Relaxed structures from a DFT study of perovskite SrTiO3 with 4 Ca for Sr in 8 formula units; one quasi-random cell, (001) film clamped to the lattice of LaNiO3

They can include metastable forms, forms that only their symmetry keeps from distorting, and reference structures, such as a clean host or a free molecule. Many lattices were held, and may come from another functional. Learned potentials proposed many of the starting structures, and made any amorphous part.

A crystal, started in the perovskite structure (CaSrTi2O6), loosely relaxed in PBEsol while clamped as a (001) film:
{"group": "P4_2mc", "cell": {"a": 7.591, "c": 7.998}, "sites": [["Ca", "2b", 0.5, 0.5, 0.0155], ["Ca", "2c", 0, 0.5, 0.0619], ["O", "4d", 0, 0.2489, 0.7056], ["O", "4d", 0, 0.2512, 0.2676], ["O", "4e", 0.2546, 0.5, 0.2716], ["O", "4e", 0.2585, 0.5, 0.6951], ["O", "8f", 0.2167, 0.2893, 0.9867], ["Sr", "2a", 0, 0, 0.0049], ["Sr", "2c", 0, 0.5, 0.4996], ["Ti", "8f", 0.2453, 0.2588, 0.7639]]}

A crystal, started in the perovskite structure (4 Ca, 24 O, 4 Sr and 8 Ti atoms), loosely relaxed in PBEsol while clamped as a (001) film:
40
Lattice="7.5912 0 0 0 7.5912 0 -0.0095 0.0064 7.8271" pbc="T T T"
Sr 0.13 0.001 0.015
Ca 7.396 3.759 0.019
Sr 3.892 7.58 0.029
Ca 3.774 3.778 0.069
O 0.041 5.356 1.707
O 5.987 7.567 1.711
O 0.038 2.187 1.8
O 2.341 3.782 1.912
Ti 1.913 1.94 2.002
Ti 5.661 1.888 2.035
Ti 1.89 5.673 2.003
Ti 5.685 5.711 2.037
O 1.674 7.569 2.027
O 3.83 1.535 2.062
O 5.41 3.774 2.173
O 3.836 5.988 2.193
Ca 3.695 0.054 3.926
O 5.833 1.678 3.892
O 1.862 1.985 3.905
Sr 7.505 3.783 3.943
Ca 3.704 3.935 3.936
O 1.754 5.55 3.898
O 5.953 5.832 3.885
Sr 0.042 0.018 3.963
O 5.435 3.773 5.574
O 3.839 5.975 5.572
O 3.834 1.533 5.727
O 1.695 7.568 5.804
Ti 1.93 1.941 5.933
Ti 5.649 1.91 5.903
O 2.357 3.782 5.914
Ti 1.914 5.671 5.941
Ti 5.662 5.691 5.913
O 0.043 2.18 5.997
O 0.046 5.354 6.076
O 5.994 7.564 6.071
O 2.079 1.854 7.822
O 5.548 2.149 7.797
O 5.47 5.422 7.788
O 2.169 5.725 7.816

A crystal, started in the perovskite structure (CaSrTi2O6), relaxed in PBEsol while clamped as a (001) film:
{"group": "Pm", "cell": {"a": 7.591, "b": 7.591, "c": 7.856, "beta": 90.03}, "sites": [["Ca", "1a", 0.4901, 0, 0.9828], ["Ca", "1b", 0.0061, 0.5, 0.4759], ["Ca", "1b", 0.5064, 0.5, 0.4829], ["Ca", "1b", 0.514, 0.5, 0.9677], ["O", "1a", 0.2656, 0, 0.2124], ["O", "1a", 0.2788, 0, 0.7774], ["O", "1a", 0.7164, 0, 0.7174], ["O", "1a", 0.7399, 0, 0.2789], ["O", "1b", 0.2039, 0.5, 0.7155], ["O", "1b", 0.2393, 0.5, 0.2882], ["O", "1b", 0.7447, 0.5, 0.2088], ["O", "1b", 0.7659, 0.5, 0.7913], ["O", "2c", 0.2199, 0.2193, 0.5], ["O", "2c", 0.2815, 0.2869, 0.0005], ["O", "2c", 0.4946, 0.2896, 0.7189], ["O", "2c", 0.4976, 0.2615, 0.2899], ["O", "2c", 0.7083, 0.2172, 0.0002], ["O", "2c", 0.7772, 0.29, 0.5011], ["O", "2c", 0.9946, 0.2237, 0.7769], ["O", "2c", 0.9974, 0.2468, 0.2246], ["Sr", "1a", 0.484, 0, 0.4904], ["Sr", "1a", 0.9813, 0, 0.491], ["Sr", "1a", 0.9932, 0, 0.9988], ["Sr", "1b", 0.0106, 0.5, 0.9909], ["Ti", "2c", 0.2447, 0.2515, 0.7311], ["Ti", "2c", 0.2536, 0.254, 0.2337], ["Ti", "2c", 0.7414, 0.2502, 0.2321], ["Ti", "2c", 0.7478, 0.2545, 0.733]]}

A crystal, started in the perovskite structure (CaSrTi2O6), relaxed in r2SCAN+rVV10 while clamped as a (001) film:
{"group": "Pm", "cell": {"a": 7.611, "b": 7.611, "c": 7.844, "beta": 90.01}, "sites": [["Ca", "1a", 0.4926, 0, 0.9836], ["Ca", "1b", 0.0021, 0.5, 0.4791], ["Ca", "1b", 0.4996, 0.5, 0.4874], ["Ca", "1b", 0.5141, 0.5, 0.9734], ["O", "1a", 0.2716, 0, 0.2128], ["O", "1a", 0.2776, 0, 0.7772], ["O", "1a", 0.7178, 0, 0.7202], ["O", "1a", 0.7337, 0, 0.2761], ["O", "1b", 0.208, 0.5, 0.7133], ["O", "1b", 0.2312, 0.5, 0.2851], ["O", "1b", 0.7549, 0.5, 0.2113], ["O", "1b", 0.7656, 0.5, 0.7877], ["O", "2c", 0.2228, 0.2199, 0.4992], ["O", "2c", 0.2794, 0.2862, 0.9997], ["O", "2c", 0.4949, 0.2873, 0.7202], ["O", "2c", 0.4974, 0.2692, 0.2854], ["O", "2c", 0.7099, 0.2205, 0.9997], ["O", "2c", 0.7748, 0.2869, 0.5004], ["O", "2c", 0.995, 0.2259, 0.7739], ["O", "2c", 0.9975, 0.2395, 0.2257], ["Sr", "1a", 0.4849, 0, 0.4903], ["Sr", "1a", 0.982, 0, 0.4896], ["Sr", "1a", 0.9941, 0, 0.9968], ["Sr", "1b", 0.0103, 0.5, 0.9917], ["Ti", "2c", 0.2451, 0.2513, 0.7324], ["Ti", "2c", 0.2526, 0.2537, 0.2346], ["Ti", "2c", 0.7419, 0.2508, 0.2338], ["Ti", "2c", 0.7471, 0.2543, 0.7343]]}

A crystal, started in the perovskite structure (CaSrTi2O6), relaxed in LDA while clamped as a (001) film:
{"group": "Pm", "cell": {"a": 7.517, "b": 7.517, "c": 7.749, "beta": 90.05}, "sites": [["Ca", "1a", 0.4882, 0, 0.9894], ["Ca", "1b", 0.0091, 0.5, 0.4761], ["Ca", "1b", 0.5119, 0.5, 0.479], ["Ca", "1b", 0.5146, 0.5, 0.9671], ["O", "1a", 0.2566, 0, 0.2117], ["O", "1a", 0.2828, 0, 0.7772], ["O", "1a", 0.7146, 0, 0.7153], ["O", "1a", 0.7474, 0, 0.2773], ["O", "1b", 0.1999, 0.5, 0.7166], ["O", "1b", 0.2485, 0.5, 0.2909], ["O", "1b", 0.7318, 0.5, 0.2053], ["O", "1b", 0.7682, 0.5, 0.7913], ["O", "2c", 0.2182, 0.2195, 0.4989], ["O", "2c", 0.2832, 0.2869, 0.999], ["O", "2c", 0.4949, 0.2936, 0.7154], ["O", "2c", 0.4974, 0.2527, 0.2902], ["O", "2c", 0.7076, 0.216, 0.9978], ["O", "2c", 0.7779, 0.2918, 0.4985], ["O", "2c", 0.9946, 0.2205, 0.7765], ["O", "2c", 0.9971, 0.2568, 0.223], ["Sr", "1a", 0.4829, 0, 0.4932], ["Sr", "1a", 0.9814, 0, 0.4959], ["Sr", "1a", 0.9903, 0, 0.0019], ["Sr", "1b", 0.0111, 0.5, 0.9908], ["Ti", "2c", 0.2456, 0.252, 0.7336], ["Ti", "2c", 0.2532, 0.254, 0.2362], ["Ti", "2c", 0.7419, 0.2507, 0.2339], ["Ti", "2c", 0.7473, 0.2542, 0.7347]]}
